Relaxed point defects in TeW7Ca8O32 (P-4)

Each is one defect in a periodic cell, named by the atoms that it adds and removes. Nearby atoms may have rearranged, and its site needn't be the most stable one. Unless it was free, the lattice is the bulk crystal's, which may come from another functional.

One O vacancy (Ca16O63Te2W14), relaxed in r2SCAN:
95
Lattice="7.4181 7.4181 0 -7.4181 7.4181 0 0 14.8362 11.3416" pbc="T T T"
Ca -0.054 3.686 0.026
W 3.665 3.709 0.009
W -3.747 3.758 0.003
Te 0.023 7.435 0.023
Ca 3.737 7.43 0.015
Ca -0.044 11.183 0.01
Ca -3.593 7.448 0.09
O 3.364 9.695 0.947
O -3.425 5.221 0.987
O -0.322 5.923 0.99
O 0.3 8.959 0.987
O -4.068 9.656 0.982
O -3.443 12.586 0.985
O -0.372 13.369 1.001
O -7.355 8.909 1.105
O 2.125 7.04 1.839
O 1.518 11.511 1.847
O 2.164 14.488 1.802
O 1.496 4.083 1.865
O -2.166 7.821 1.902
O 5.091 7.783 1.935
O -1.569 10.752 1.874
O 5.826 10.817 1.852
W 1.823 5.567 2.815
Ca 1.887 9.278 2.833
W 5.582 9.282 2.77
Ca -1.866 13.02 2.807
W 1.821 13.011 2.776
Ca 1.784 16.694 2.823
W -1.856 9.298 2.87
Ca 5.541 12.985 2.858
O 0.378 5.897 3.814
O -0.384 8.979 3.836
O -3.327 9.596 3.842
O 4.146 9.637 3.782
O -4.134 12.672 3.793
O 3.271 12.704 3.777
O 0.392 13.328 3.793
O -0.433 16.396 3.844
O 1.468 10.788 4.691
O -1.471 11.45 4.675
O -2.248 14.473 4.733
O 5.163 14.537 4.704
O -5.164 15.184 4.69
O 2.212 15.204 4.709
O 1.453 18.227 4.701
O -1.477 18.919 4.747
W -0.008 11.11 5.646
Ca 3.713 11.117 5.641
Ca -3.72 11.155 5.668
W -3.715 14.834 5.68
Ca -0.034 14.839 5.667
W 3.683 14.85 5.659
W -0.003 18.556 5.686
Ca -0.003 22.249 5.675
O -0.356 9.661 6.641
O 0.319 12.582 6.606
O -4.073 13.372 6.647
O 3.342 13.369 6.598
O -3.381 16.304 6.647
O 3.974 16.28 6.7
O -0.301 17.1 6.694
O 0.343 20.013 6.656
O -1.562 14.449 7.538
O -5.256 18.131 7.507
O 2.21 18.161 7.542
O -1.551 21.856 7.549
O 1.509 22.636 7.533
O 1.448 15.164 7.614
O -2.219 18.974 7.567
O 5.247 18.971 7.559
Ca 1.862 12.877 8.386
Ca -1.885 16.684 8.546
W 1.81 16.69 8.483
Ca 5.555 16.702 8.505
Ca 1.839 20.393 8.517
W 5.56 20.428 8.547
W 1.831 24.099 8.507
W -1.891 20.422 8.558
O 0.367 17.013 9.482
O -0.405 20.088 9.501
O 7.08 20.119 9.468
O 4.067 20.71 9.492
O -3.392 20.791 9.487
O 3.301 23.819 9.479
O 0.366 24.465 9.468
O 3.173 16.256 9.553
O -2.294 18.301 10.344
O 1.508 21.98 10.344
O -5.211 18.947 10.372
O 2.205 18.851 10.37
O -1.491 22.573 10.375
O 5.856 22.574 10.404
O -2.295 25.633 10.358
Te 0.065 14.845 11.274
